Relaxed structures from a DFT study of an adlayer of CN on Al/Sc-terminated Al3Sc(111)

They can include metastable forms and reference structures, such as a clean host or a free molecule. Learned potentials proposed many of the starting structures, and made any amorphous part.

A slab (Al48CNSc16), relaxed in rev-vdW-DF2 with the first 32 atoms held:
66
Lattice="11.5808 0 0 -5.7904 10.0292 0 0 0 25" pbc="T T F"
Sc 0 0 6
Al 2.895 0 6
Sc 5.79 0 6
Al 8.686 0 6
Al -1.448 2.507 6
Al 1.448 2.507 6
Al 4.343 2.507 6
Al 7.238 2.507 6
Sc -2.895 5.015 6
Al 0 5.015 6
Sc 2.895 5.015 6
Al 5.79 5.015 6
Al -4.343 7.522 6
Al -1.448 7.522 6
Al 1.448 7.522 6
Al 4.343 7.522 6
Al 1.448 0.836 8.364
Al 4.343 0.836 8.364
Al 7.238 0.836 8.364
Al 10.133 0.836 8.364
Sc 0 3.343 8.364
Al 2.895 3.343 8.364
Sc 5.79 3.343 8.364
Al 8.686 3.343 8.364
Al -1.448 5.85 8.364
Al 1.448 5.85 8.364
Al 4.343 5.85 8.364
Al 7.238 5.85 8.364
Sc -2.895 8.358 8.364
Al 0 8.358 8.364
Sc 2.895 8.358 8.364
Al 5.79 8.358 8.364
Sc 2.895 1.678 10.731
Sc 8.69 1.658 10.704
Al 4.327 4.162 10.722
Sc 0.008 6.685 10.709
Al -4.33 9.194 10.738
Al -0.003 1.709 10.766
Al 5.787 1.691 10.754
Al -1.443 4.175 10.787
Al 1.397 4.158 10.755
Al 7.218 4.162 10.823
Al -2.887 6.686 10.782
Al 2.896 6.715 10.756
Sc 5.79 6.666 10.769
Al -1.492 9.168 10.775
Al 1.476 9.169 10.76
Al 4.312 9.165 10.772
Sc 2.855 5.013 13.024
Sc -0.004 10.022 13.045
Sc -0.006 0.015 13.053
Al 7.21 2.423 13.127
Al -4.291 7.664 13.083
Al -1.411 2.513 13.208
Al 4.362 2.543 13.235
Sc -2.893 5.022 13.244
Al 0.004 4.987 13.221
Al 1.458 7.541 13.245
Al -1.435 7.561 13.215
Al 2.885 9.991 13.249
Al 2.896 0.006 13.268
Al 1.423 2.517 13.265
Al 5.64 5.004 13.285
Al 4.299 7.526 13.26
C 6.876 5.199 14.861
N 7.925 5.204 15.414

A slab (Al48CNSc16), relaxed in rev-vdW-DF2 with the first 32 atoms held:
66
Lattice="11.5808 0 0 -5.7904 10.0292 0 0 0 25" pbc="T T F"
Sc 0 0 6
Al 2.895 0 6
Sc 5.79 0 6
Al 8.686 0 6
Al -1.448 2.507 6
Al 1.448 2.507 6
Al 4.343 2.507 6
Al 7.238 2.507 6
Sc -2.895 5.015 6
Al 0 5.015 6
Sc 2.895 5.015 6
Al 5.79 5.015 6
Al -4.343 7.522 6
Al -1.448 7.522 6
Al 1.448 7.522 6
Al 4.343 7.522 6
Al 1.448 0.836 8.364
Al 4.343 0.836 8.364
Al 7.238 0.836 8.364
Al 10.133 0.836 8.364
Sc 0 3.343 8.364
Al 2.895 3.343 8.364
Sc 5.79 3.343 8.364
Al 8.686 3.343 8.364
Al -1.448 5.85 8.364
Al 1.448 5.85 8.364
Al 4.343 5.85 8.364
Al 7.238 5.85 8.364
Sc -2.895 8.358 8.364
Al 0 8.358 8.364
Sc 2.895 8.358 8.364
Al 5.79 8.358 8.364
Al 0.032 1.648 10.648
Sc 2.913 1.663 10.739
Al -1.443 4.226 10.653
Al 7.187 4.173 10.737
Sc -0.003 6.715 10.733
Sc 5.771 6.667 10.678
Al 4.311 9.157 10.74
Al 5.806 1.69 10.766
Al 1.412 4.165 10.808
Al 4.361 4.156 10.762
Al -2.918 6.689 10.791
Al 2.887 6.713 10.768
Al -4.366 9.182 10.797
Al -1.518 9.159 10.756
Al 1.462 9.201 10.761
Sc 8.746 1.713 11.056
Al -0.754 2.907 12.954
Sc -0.099 9.976 13.035
Sc 11.355 0.176 13.093
Sc 8.724 4.764 13.065
Sc 2.912 5.009 13.051
Al 5.779 4.996 13.219
Al -1.583 7.504 13.246
Al 4.34 7.507 13.212
Al 7.188 7.501 13.222
Al -2.983 9.921 13.239
Al 4.333 2.52 13.278
Al 1.444 7.493 13.265
Al 6.97 2.421 13.376
Al 2.692 9.779 13.381
C 9.577 1.43 13.471
Al 1.724 2.418 13.505
N 8.907 2.642 13.459
Al 0.059 5.271 13.462

A slab (Al48CNSc16), relaxed in rev-vdW-DF2 with the first 32 atoms held:
66
Lattice="11.5808 0 0 -5.7904 10.0292 0 0 0 25" pbc="T T F"
Sc 0 0 6
Al 2.895 0 6
Sc 5.79 0 6
Al 8.686 0 6
Al -1.448 2.507 6
Al 1.448 2.507 6
Al 4.343 2.507 6
Al 7.238 2.507 6
Sc -2.895 5.015 6
Al 0 5.015 6
Sc 2.895 5.015 6
Al 5.79 5.015 6
Al -4.343 7.522 6
Al -1.448 7.522 6
Al 1.448 7.522 6
Al 4.343 7.522 6
Al 1.448 0.836 8.364
Al 4.343 0.836 8.364
Al 7.238 0.836 8.364
Al 10.133 0.836 8.364
Sc 0 3.343 8.364
Al 2.895 3.343 8.364
Sc 5.79 3.343 8.364
Al 8.686 3.343 8.364
Al -1.448 5.85 8.364
Al 1.448 5.85 8.364
Al 4.343 5.85 8.364
Al 7.238 5.85 8.364
Sc -2.895 8.358 8.364
Al 0 8.358 8.364
Sc 2.895 8.358 8.364
Al 5.79 8.358 8.364
Sc 2.879 1.657 10.707
Sc 8.682 1.677 10.738
Al 7.243 4.166 10.718
Sc -0.017 6.682 10.702
Al 4.328 9.217 10.711
Al 0.001 1.722 10.758
Al 5.779 1.702 10.771
Al -1.414 4.164 10.753
Al 1.435 4.171 10.783
Al 4.365 4.162 10.811
Al -2.908 6.71 10.758
Al 2.872 6.713 10.791
Sc 5.77 6.68 10.79
Al -4.33 9.173 10.757
Al -1.495 9.166 10.764
Al 1.464 9.181 10.77
Sc -0.002 0.029 13.025
Sc -2.882 5.001 13.032
Sc -0.029 10.022 13.043
Sc 2.909 5.018 13.13
Al 4.317 2.449 13.192
Al -1.411 2.535 13.243
Al -0.01 4.987 13.244
Al -4.324 7.523 13.212
Al -1.48 7.522 13.247
Al 1.375 7.544 13.189
Al 4.198 7.741 13.191
Al -2.92 9.98 13.249
Al 8.65 0.027 13.258
Al 1.435 2.517 13.259
Al 7.228 2.48 13.261
Al 5.903 4.851 13.262
C 4.321 6.337 14.59
N 4.673 5.211 14.877

A slab (Al48CNSc16), relaxed in rev-vdW-DF2 with the first 32 atoms held:
66
Lattice="11.5808 0 0 -5.7904 10.0292 0 0 0 25" pbc="T T F"
Sc 0 0 6
Al 2.895 0 6
Sc 5.79 0 6
Al 8.686 0 6
Al -1.448 2.507 6
Al 1.448 2.507 6
Al 4.343 2.507 6
Al 7.238 2.507 6
Sc -2.895 5.015 6
Al 0 5.015 6
Sc 2.895 5.015 6
Al 5.79 5.015 6
Al -4.343 7.522 6
Al -1.448 7.522 6
Al 1.448 7.522 6
Al 4.343 7.522 6
Al 1.448 0.836 8.364
Al 4.343 0.836 8.364
Al 7.238 0.836 8.364
Al 10.133 0.836 8.364
Sc 0 3.343 8.364
Al 2.895 3.343 8.364
Sc 5.79 3.343 8.364
Al 8.686 3.343 8.364
Al -1.448 5.85 8.364
Al 1.448 5.85 8.364
Al 4.343 5.85 8.364
Al 7.238 5.85 8.364
Sc -2.895 8.358 8.364
Al 0 8.358 8.364
Sc 2.895 8.358 8.364
Al 5.79 8.358 8.364
Sc -0.053 6.666 10.631
Sc 2.889 1.675 10.724
Al 2.879 6.723 10.743
Sc 5.792 6.687 10.743
Al 1.444 9.181 10.707
Al 0.005 1.729 10.774
Al 5.779 1.687 10.827
Sc 8.671 1.661 10.756
Al -1.438 4.147 10.759
Al 1.453 4.189 10.803
Al 4.332 4.184 10.825
Al 7.192 4.155 10.781
Al -2.915 6.717 10.766
Al -4.292 9.183 10.76
Al -1.456 9.202 10.792
Al 4.334 9.183 10.782
Al 1.027 7.282 12.937
Sc 0.136 0.067 13.043
Sc 8.673 4.998 13.05
Al 7.23 2.536 13.247
Al -0.069 4.871 13.23
Al 5.82 4.973 13.226
Sc 2.915 5.294 13.246
Al -1.585 7.532 13.225
Sc 0.229 9.914 13.211
Al 3.007 0.04 13.302
Al 8.948 0.055 13.298
Al -1.39 2.509 13.318
Al 4.405 2.534 13.315
Al 1.538 2.579 13.302
Al -4.26 7.585 13.286
Al 4.642 7.633 13.332
C 2.681 7.464 13.974
N 1.972 8.631 13.968

A slab (Al48C4N4Sc16), relaxed in rev-vdW-DF2 with the first 32 atoms held:
72
Lattice="11.5808 0 0 -5.7904 10.0292 0 0 0 25" pbc="T T F"
Sc 0 0 6
Al 2.895 0 6
Sc 5.79 0 6
Al 8.686 0 6
Al -1.448 2.507 6
Al 1.448 2.507 6
Al 4.343 2.507 6
Al 7.238 2.507 6
Sc -2.895 5.015 6
Al 0 5.015 6
Sc 2.895 5.015 6
Al 5.79 5.015 6
Al -4.343 7.522 6
Al -1.448 7.522 6
Al 1.448 7.522 6
Al 4.343 7.522 6
Al 1.448 0.836 8.364
Al 4.343 0.836 8.364
Al 7.238 0.836 8.364
Al 10.133 0.836 8.364
Sc 0 3.343 8.364
Al 2.895 3.343 8.364
Sc 5.79 3.343 8.364
Al 8.686 3.343 8.364
Al -1.448 5.85 8.364
Al 1.448 5.85 8.364
Al 4.343 5.85 8.364
Al 7.238 5.85 8.364
Sc -2.895 8.358 8.364
Al 0 8.358 8.364
Sc 2.895 8.358 8.364
Al 5.79 8.358 8.364
Sc 8.674 1.618 10.724
Al -0.03 1.694 10.685
Al 1.394 4.173 10.687
Al 4.333 4.153 10.679
Sc 5.797 6.645 10.709
Al -2.89 6.68 10.748
Sc 0.017 6.691 10.693
Al -4.353 9.179 10.695
Al 1.441 9.16 10.737
Al 5.785 1.62 10.779
Al 7.2 4.131 10.828
Al -1.453 4.18 10.768
Al 2.901 6.664 10.757
Al -1.485 9.175 10.807
Al 4.342 9.168 10.847
Sc 2.856 1.672 11.085
Sc 2.834 4.812 13.03
Al 7.163 7.624 12.976
Al 4.735 2.687 13.14
Al 9.984 2.67 13.092
Al 0.946 2.86 13.104
Al 4.262 7.414 13.087
Al -1.408 7.485 13.073
Sc 0.205 0.226 13.159
Al 7.34 2.406 13.197
Sc 8.643 5.081 13.196
Al 1.534 7.512 13.186
Sc 0.036 9.983 13.224
Al 5.657 5.114 13.286
Al 2.852 9.948 13.256
N 2.872 2.493 13.414
Al -0.078 5.19 13.379
C 2.116 1.315 13.454
Al -2.918 9.53 13.796
C 9.916 0.145 14.797
C 6.883 5.354 14.858
C 4.194 0.028 15.202
N 10.933 0.226 15.397
N 5.25 0.541 15.367
N 7.929 5.363 15.413

A slab (Al48C4N4Sc16), relaxed in rev-vdW-DF2 with the first 32 atoms held:
72
Lattice="11.5808 0 0 -5.7904 10.0292 0 0 0 25" pbc="T T F"
Sc 0 0 6
Al 2.895 0 6
Sc 5.79 0 6
Al 8.686 0 6
Al -1.448 2.507 6
Al 1.448 2.507 6
Al 4.343 2.507 6
Al 7.238 2.507 6
Sc -2.895 5.015 6
Al 0 5.015 6
Sc 2.895 5.015 6
Al 5.79 5.015 6
Al -4.343 7.522 6
Al -1.448 7.522 6
Al 1.448 7.522 6
Al 4.343 7.522 6
Al 1.448 0.836 8.364
Al 4.343 0.836 8.364
Al 7.238 0.836 8.364
Al 10.133 0.836 8.364
Sc 0 3.343 8.364
Al 2.895 3.343 8.364
Sc 5.79 3.343 8.364
Al 8.686 3.343 8.364
Al -1.448 5.85 8.364
Al 1.448 5.85 8.364
Al 4.343 5.85 8.364
Al 7.238 5.85 8.364
Sc -2.895 8.358 8.364
Al 0 8.358 8.364
Sc 2.895 8.358 8.364
Al 5.79 8.358 8.364
Sc 8.666 1.657 10.646
Al -0.041 1.691 10.703
Al 1.387 4.181 10.671
Al 4.342 4.18 10.683
Al -2.865 6.645 10.731
Sc 0.023 6.698 10.679
Al 2.884 6.666 10.733
Al -4.359 9.207 10.688
Al 5.755 1.679 10.82
Al -1.425 4.165 10.806
Al 7.223 4.166 10.796
Sc 5.782 6.667 10.784
Al -1.481 9.178 10.829
Al 1.458 9.18 10.754
Al 4.335 9.175 10.85
Sc 2.862 1.711 11.071
Al -4.236 7.565 12.88
Sc 2.84 4.774 13.007
Al 7.33 2.448 13.08
Al 0.889 2.834 13.108
Al -1.316 7.452 13.15
Al 2.861 10 13.095
Sc 0.217 0.169 13.196
Sc -2.888 5.021 13.219
Al 1.527 7.504 13.199
Sc 0.045 9.997 13.163
N 2.824 2.532 13.348
Al 9.949 2.466 13.26
Al 5.691 5.055 13.289
Al -0.045 5.173 13.319
Al 4.222 7.383 13.285
C 2.135 1.318 13.38
Al 4.732 2.653 13.489
Al -2.803 9.556 13.576
C 5.048 8.443 14.784
C 6.91 5.345 14.874
C 4.15 0.359 15.039
N 4.841 1.346 14.975
N 5.68 9.281 15.328
N 7.965 5.399 15.408

A slab (Al48C4N4Sc16), relaxed in rev-vdW-DF2 with the first 32 atoms held:
72
Lattice="11.5808 0 0 -5.7904 10.0292 0 0 0 25" pbc="T T F"
Sc 0 0 6
Al 2.895 0 6
Sc 5.79 0 6
Al 8.686 0 6
Al -1.448 2.507 6
Al 1.448 2.507 6
Al 4.343 2.507 6
Al 7.238 2.507 6
Sc -2.895 5.015 6
Al 0 5.015 6
Sc 2.895 5.015 6
Al 5.79 5.015 6
Al -4.343 7.522 6
Al -1.448 7.522 6
Al 1.448 7.522 6
Al 4.343 7.522 6
Al 1.448 0.836 8.364
Al 4.343 0.836 8.364
Al 7.238 0.836 8.364
Al 10.133 0.836 8.364
Sc 0 3.343 8.364
Al 2.895 3.343 8.364
Sc 5.79 3.343 8.364
Al 8.686 3.343 8.364
Al -1.448 5.85 8.364
Al 1.448 5.85 8.364
Al 4.343 5.85 8.364
Al 7.238 5.85 8.364
Sc -2.895 8.358 8.364
Al 0 8.358 8.364
Sc 2.895 8.358 8.364
Al 5.79 8.358 8.364
Al -0.046 1.691 10.702
Sc 8.657 1.657 10.659
Al 1.389 4.173 10.673
Al 4.337 4.18 10.686
Al -2.867 6.641 10.727
Sc 0.025 6.689 10.675
Al 2.892 6.663 10.736
Al -4.365 9.205 10.686
Al 5.772 1.636 10.769
Al -1.434 4.162 10.814
Al 7.196 4.153 10.822
Sc 5.789 6.68 10.775
Al -1.481 9.171 10.838
Al 1.467 9.172 10.765
Al 4.339 9.182 10.845
Sc 2.851 1.692 11.069
Al -4.223 7.582 12.887
Sc 2.823 4.798 13.024
Al 4.707 2.675 13.128
Al 0.878 2.859 13.096
Al -1.368 7.451 13.088
Al 2.887 9.991 13.087
Sc 0.218 0.189 13.203
Al 7.314 2.427 13.152
Sc 8.674 5.021 13.228
Al 1.533 7.49 13.17
Sc 0.079 9.98 13.232
Al 9.936 2.479 13.268
Al 5.667 5.094 13.29
Al 4.213 7.4 13.295
C 2.094 1.342 13.42
N 2.824 2.531 13.393
Al -0.06 5.199 13.363
Al -2.818 9.601 13.631
C 5.061 8.444 14.791
C 6.884 5.291 14.882
C 4.225 0.022 15.135
N 5.718 9.267 15.33
N 5.301 0.429 15.419
N 7.934 5.331 15.425

A slab (Al48C4N4Sc16), relaxed in rev-vdW-DF2 with the first 32 atoms held:
72
Lattice="11.5808 0 0 -5.7904 10.0292 0 0 0 25" pbc="T T F"
Sc 0 0 6
Al 2.895 0 6
Sc 5.79 0 6
Al 8.686 0 6
Al -1.448 2.507 6
Al 1.448 2.507 6
Al 4.343 2.507 6
Al 7.238 2.507 6
Sc -2.895 5.015 6
Al 0 5.015 6
Sc 2.895 5.015 6
Al 5.79 5.015 6
Al -4.343 7.522 6
Al -1.448 7.522 6
Al 1.448 7.522 6
Al 4.343 7.522 6
Al 1.448 0.836 8.364
Al 4.343 0.836 8.364
Al 7.238 0.836 8.364
Al 10.133 0.836 8.364
Sc 0 3.343 8.364
Al 2.895 3.343 8.364
Sc 5.79 3.343 8.364
Al 8.686 3.343 8.364
Al -1.448 5.85 8.364
Al 1.448 5.85 8.364
Al 4.343 5.85 8.364
Al 7.238 5.85 8.364
Sc -2.895 8.358 8.364
Al 0 8.358 8.364
Sc 2.895 8.358 8.364
Al 5.79 8.358 8.364
Al -0.033 1.651 10.62
Al 1.469 4.199 10.623
Sc 8.686 1.659 10.717
Al 4.336 4.18 10.702
Sc 5.806 6.662 10.723
Al -4.334 9.165 10.699
Al 5.787 1.625 10.774
Al 7.185 4.141 10.797
Al -1.464 4.154 10.776
Al -2.881 6.665 10.751
Sc 0.027 6.653 10.762
Al 2.926 6.673 10.8
Al -1.464 9.165 10.835
Al 1.478 9.176 10.773
Al 4.326 9.171 10.811
Sc 2.856 1.666 11.021
Al 0.849 2.858 12.844
Al 7.159 7.63 13.02
Sc 0.171 0.214 13.057
Al 4.672 2.694 13.123
Al -1.456 7.452 13.098
Al 1.552 7.609 13.082
Al 7.294 2.43 13.176
Sc 2.78 4.829 13.162
Sc 8.56 5.043 13.161
Al 4.313 7.57 13.216
Al 2.968 10.004 13.248
Al 5.593 5.151 13.286
Sc 0.069 9.999 13.253
C 2.041 1.372 13.405
N 2.776 2.533 13.376
Al 9.928 2.573 13.429
Al -0.284 5.121 13.582
Al -2.903 9.605 13.643
C 6.835 5.364 14.848
C 1.124 5.166 15.005
C 4.16 0.022 15.13
N 5.25 0.382 15.421
N 2.228 5.053 15.421
N 7.873 5.378 15.418

A slab (Al48C6N6Sc16), relaxed in rev-vdW-DF2 with the first 32 atoms held:
76
Lattice="11.5808 0 0 -5.7904 10.0292 0 0 0 25" pbc="T T F"
Sc 0 0 6
Al 2.895 0 6
Sc 5.79 0 6
Al 8.686 0 6
Al -1.448 2.507 6
Al 1.448 2.507 6
Al 4.343 2.507 6
Al 7.238 2.507 6
Sc -2.895 5.015 6
Al 0 5.015 6
Sc 2.895 5.015 6
Al 5.79 5.015 6
Al -4.343 7.522 6
Al -1.448 7.522 6
Al 1.448 7.522 6
Al 4.343 7.522 6
Al 1.448 0.836 8.364
Al 4.343 0.836 8.364
Al 7.238 0.836 8.364
Al 10.133 0.836 8.364
Sc 0 3.343 8.364
Al 2.895 3.343 8.364
Sc 5.79 3.343 8.364
Al 8.686 3.343 8.364
Al -1.448 5.85 8.364
Al 1.448 5.85 8.364
Al 4.343 5.85 8.364
Al 7.238 5.85 8.364
Sc -2.895 8.358 8.364
Al 0 8.358 8.364
Sc 2.895 8.358 8.364
Al 5.79 8.358 8.364
Al -2.859 6.709 10.61
Sc 8.687 1.545 10.722
Al -0.038 1.75 10.666
Al 7.282 4.02 10.733
Al -1.486 4.207 10.674
Al 1.401 4.229 10.69
Al 4.303 4.163 10.689
Al 1.471 9.156 10.708
Al -4.386 9.264 10.677
Al -1.497 9.259 10.684
Sc 5.807 6.658 10.802
Al 5.783 1.666 10.852
Al 2.926 6.659 10.863
Al 4.339 9.132 10.858
Sc -0.009 6.754 11.012
Sc 2.791 1.727 11.06
C 6.93 5.307 12.194
N 7.548 6.61 12.215
Al 9.972 2.677 12.849
Al -1.929 7.87 12.857
Sc 0.151 0.306 13.08
Al 0.047 4.707 13.081
Sc 0.052 9.716 13.127
N 2.766 2.573 13.152
Al 4.661 2.284 13.345
Al 7.366 2.268 13.316
Sc 2.861 4.673 13.265
Sc -2.784 5.145 13.291
Al 4.408 7.428 13.281
C 1.844 1.591 13.35
N -0.879 6.349 13.429
Al 1.871 7.477 13.385
Al 2.954 9.916 13.381
C -0.085 7.504 13.508
Al 5.636 4.735 13.578
Al -4.512 7.842 13.647
Al -2.798 9.994 13.816
Al 0.55 2.631 14.58
C 10.003 0.542 14.902
C 6.877 5.502 14.985
N 7.602 6.46 15.053
N -0.643 1.215 15.266
C 1.882 3.584 15.712
N 2.846 4.261 15.715

A slab (Al48C6N6Sc16), relaxed in rev-vdW-DF2 with the first 32 atoms held:
76
Lattice="11.5808 0 0 -5.7904 10.0292 0 0 0 25" pbc="T T F"
Sc 0 0 6
Al 2.895 0 6
Sc 5.79 0 6
Al 8.686 0 6
Al -1.448 2.507 6
Al 1.448 2.507 6
Al 4.343 2.507 6
Al 7.238 2.507 6
Sc -2.895 5.015 6
Al 0 5.015 6
Sc 2.895 5.015 6
Al 5.79 5.015 6
Al -4.343 7.522 6
Al -1.448 7.522 6
Al 1.448 7.522 6
Al 4.343 7.522 6
Al 1.448 0.836 8.364
Al 4.343 0.836 8.364
Al 7.238 0.836 8.364
Al 10.133 0.836 8.364
Sc 0 3.343 8.364
Al 2.895 3.343 8.364
Sc 5.79 3.343 8.364
Al 8.686 3.343 8.364
Al -1.448 5.85 8.364
Al 1.448 5.85 8.364
Al 4.343 5.85 8.364
Al 7.238 5.85 8.364
Sc -2.895 8.358 8.364
Al 0 8.358 8.364
Sc 2.895 8.358 8.364
Al 5.79 8.358 8.364
Al -2.858 6.677 10.582
Sc 8.675 1.607 10.673
Al -0.042 1.747 10.695
Al -1.463 4.143 10.712
Al 1.421 4.237 10.685
Al 4.34 4.175 10.697
Al -1.513 9.231 10.688
Al 1.495 9.152 10.739
Al -4.383 9.28 10.672
Al 5.77 1.666 10.83
Al 7.294 4.107 10.753
Al 2.93 6.681 10.819
Sc 5.853 6.697 10.839
Al 4.34 9.161 10.826
Sc 2.789 1.733 11.019
Sc -0.03 6.71 11.002
C 7.089 5.463 12.229
N -3.849 6.772 12.376
Al -2.065 7.746 12.832
Al 10.017 2.473 13.036
Sc 0.144 0.305 13.135
N 2.784 2.636 13.078
Al 0.071 4.659 13.116
Sc -0.021 9.664 13.106
Al 2.902 9.926 13.144
Sc 2.899 4.744 13.228
C 1.861 1.654 13.324
Al 4.653 2.278 13.298
Al 5.611 4.851 13.338
Sc -2.706 4.961 13.288
Al 1.822 7.481 13.336
Al 4.382 7.544 13.289
Al 7.339 2.247 13.357
N -0.917 6.299 13.398
C -0.149 7.465 13.46
Al -2.836 9.987 13.727
Al 6.959 7.89 13.821
Al 0.738 2.73 14.731
C 7.926 5.813 15.235
C -0.199 0.823 15.387
N 7.316 6.806 15.422
C 2.225 3.715 15.641
N 3.153 4.439 15.629
N -0.11 1.677 16.214

A slab (Al48C6N6Sc16), relaxed in rev-vdW-DF2 with the first 32 atoms held:
76
Lattice="11.5808 0 0 -5.7904 10.0292 0 0 0 25" pbc="T T F"
Sc 0 0 6
Al 2.895 0 6
Sc 5.79 0 6
Al 8.686 0 6
Al -1.448 2.507 6
Al 1.448 2.507 6
Al 4.343 2.507 6
Al 7.238 2.507 6
Sc -2.895 5.015 6
Al 0 5.015 6
Sc 2.895 5.015 6
Al 5.79 5.015 6
Al -4.343 7.522 6
Al -1.448 7.522 6
Al 1.448 7.522 6
Al 4.343 7.522 6
Al 1.448 0.836 8.364
Al 4.343 0.836 8.364
Al 7.238 0.836 8.364
Al 10.133 0.836 8.364
Sc 0 3.343 8.364
Al 2.895 3.343 8.364
Sc 5.79 3.343 8.364
Al 8.686 3.343 8.364
Al -1.448 5.85 8.364
Al 1.448 5.85 8.364
Al 4.343 5.85 8.364
Al 7.238 5.85 8.364
Sc -2.895 8.358 8.364
Al 0 8.358 8.364
Sc 2.895 8.358 8.364
Al 5.79 8.358 8.364
Al -2.929 6.641 10.609
Al -1.423 9.29 10.604
Sc 8.704 1.613 10.726
Al -0.03 1.724 10.691
Al 4.338 4.133 10.725
Al -1.442 4.172 10.704
Al 1.425 4.193 10.691
Sc 5.799 6.637 10.739
Al -4.372 9.176 10.725
Al 1.484 9.175 10.717
Al 5.812 1.626 10.811
Al 2.915 6.63 10.789
Al 4.321 9.145 10.832
Al 7.236 4.136 10.854
Sc -0.041 6.776 10.923
Sc 2.82 1.676 11.121
Al -2.02 7.946 12.733
Al -1.499 2.679 13.042
Al 0.066 4.837 13.01
Sc 0.075 0.259 13.138
Al 6.991 7.716 13.142
Al 7.359 2.395 13.182
Al 4.743 2.577 13.155
Sc -2.752 5.255 13.165
Al 4.349 7.348 13.174
Al 2.843 9.959 13.25
C 2.76 2.413 13.329
Sc 2.867 4.659 13.29
Al 5.745 5.01 13.292
Al 1.798 7.503 13.251
Sc -0.019 9.743 13.252
N -0.952 6.41 13.429
C -0.178 7.535 13.444
N 1.949 1.296 13.553
Al -3.185 9.662 14.21
Al 0.906 2.782 14.269
C 9.861 0.138 14.833
C 7.015 5.332 14.821
C 4.166 0.041 15.353
N 10.862 0.354 15.429
N 8.066 5.436 15.359
N 5.321 0.241 15.5
C 1.941 3.812 15.631
N 2.741 4.666 15.777

A slab (Al48C6N6Sc16), relaxed in rev-vdW-DF2 with the first 32 atoms held:
76
Lattice="11.5808 0 0 -5.7904 10.0292 0 0 0 25" pbc="T T F"
Sc 0 0 6
Al 2.895 0 6
Sc 5.79 0 6
Al 8.686 0 6
Al -1.448 2.507 6
Al 1.448 2.507 6
Al 4.343 2.507 6
Al 7.238 2.507 6
Sc -2.895 5.015 6
Al 0 5.015 6
Sc 2.895 5.015 6
Al 5.79 5.015 6
Al -4.343 7.522 6
Al -1.448 7.522 6
Al 1.448 7.522 6
Al 4.343 7.522 6
Al 1.448 0.836 8.364
Al 4.343 0.836 8.364
Al 7.238 0.836 8.364
Al 10.133 0.836 8.364
Sc 0 3.343 8.364
Al 2.895 3.343 8.364
Sc 5.79 3.343 8.364
Al 8.686 3.343 8.364
Al -1.448 5.85 8.364
Al 1.448 5.85 8.364
Al 4.343 5.85 8.364
Al 7.238 5.85 8.364
Sc -2.895 8.358 8.364
Al 0 8.358 8.364
Sc 2.895 8.358 8.364
Al 5.79 8.358 8.364
Al -2.937 6.649 10.62
Al -1.431 9.277 10.618
Sc 8.707 1.602 10.735
Al -0.02 1.724 10.657
Al 4.341 4.127 10.709
Al -1.457 4.202 10.682
Al 1.407 4.199 10.691
Sc 5.785 6.628 10.749
Al -4.36 9.162 10.706
Al 1.486 9.168 10.721
Al 5.806 1.612 10.822
Al 2.911 6.647 10.8
Al 4.331 9.138 10.802
Al 7.217 4.128 10.855
Sc -0.043 6.769 10.962
Sc 2.796 1.68 11.197
Al -2.004 7.914 12.772
Al -1.555 2.717 12.921
Sc 0.118 0.268 13.062
Al 0.099 4.75 13.088
Al 7.016 7.688 13.134
Al 7.354 2.356 13.196
Al 4.73 2.58 13.177
Sc 2.879 4.699 13.164
Sc -2.766 5.253 13.159
Al 4.374 7.386 13.208
N 2.845 2.439 13.321
Al 5.727 5.006 13.333
Al 1.815 7.467 13.292
Sc 0.014 9.711 13.266
Al 2.904 9.904 13.295
N -0.912 6.359 13.419
C 1.854 1.533 13.476
C -0.167 7.512 13.465
Al -3.203 9.732 14.099
Al 0.416 2.474 14.689
C 9.925 0.353 14.858
C 7.026 5.265 14.852
C 4.136 0.088 15.27
N 10.855 0.971 15.307
C 2.061 4.167 15.313
N 8.087 5.332 15.377
N 5.28 0.318 15.459
N 1.423 3.402 15.976

A slab (Al48C8N8Sc16), relaxed in rev-vdW-DF2 with the first 32 atoms held:
80
Lattice="11.5808 0 0 -5.7904 10.0292 0 0 0 25" pbc="T T F"
Sc 0 0 6
Al 2.895 0 6
Sc 5.79 0 6
Al 8.686 0 6
Al -1.448 2.507 6
Al 1.448 2.507 6
Al 4.343 2.507 6
Al 7.238 2.507 6
Sc -2.895 5.015 6
Al 0 5.015 6
Sc 2.895 5.015 6
Al 5.79 5.015 6
Al -4.343 7.522 6
Al -1.448 7.522 6
Al 1.448 7.522 6
Al 4.343 7.522 6
Al 1.448 0.836 8.364
Al 4.343 0.836 8.364
Al 7.238 0.836 8.364
Al 10.133 0.836 8.364
Sc 0 3.343 8.364
Al 2.895 3.343 8.364
Sc 5.79 3.343 8.364
Al 8.686 3.343 8.364
Al -1.448 5.85 8.364
Al 1.448 5.85 8.364
Al 4.343 5.85 8.364
Al 7.238 5.85 8.364
Sc -2.895 8.358 8.364
Al 0 8.358 8.364
Sc 2.895 8.358 8.364
Al 5.79 8.358 8.364
Al 7.273 4.128 10.644
Al -1.544 4.224 10.592
Al 1.418 4.19 10.635
Al -0.059 1.741 10.668
Al 4.244 4.226 10.697
Al -4.342 9.186 10.666
Al 1.413 9.222 10.743
Sc 8.62 1.584 10.751
Al 5.709 1.778 10.768
Sc 0.124 6.725 10.774
Al 2.981 6.723 10.837
Al -1.467 9.219 10.796
Al 4.368 9.152 10.757
Al -2.711 6.683 10.949
Sc 2.796 1.696 11.015
Sc 5.937 6.608 10.984
C 6.943 5.055 12.503
N 7.743 6.289 12.533
Al 9.875 2.68 12.805
Al -0.277 4.66 12.817
Sc 0.117 0.195 12.995
Sc 5.84 0.249 13.111
Al 7.247 2.958 13.083
C 1.855 1.517 13.232
N 2.559 2.666 13.155
Al 4.262 7.649 13.171
Al -1.089 7.687 13.202
Al 8.711 0.099 13.333
Al 4.476 2.776 13.263
Sc 2.409 4.957 13.307
Al 1.587 7.858 13.3
Al -2.894 9.701 13.32
Al 5.241 5.176 13.605
C 0.496 6.256 13.649
Al 7.016 7.747 13.568
N -0.836 6.025 14.178
Sc -2.725 5.36 14.252
Al 0.594 2.597 14.395
C 3.982 0.531 14.826
C 10.001 0.703 14.775
N 4.704 1.499 14.799
C 7.846 3.237 14.991
N -0.609 1.276 15.209
C 6.317 5.95 15.171
N 7.239 6.691 15.36
C 1.654 3.755 15.597
N 2.431 4.633 15.7
N 8.369 3.783 15.902
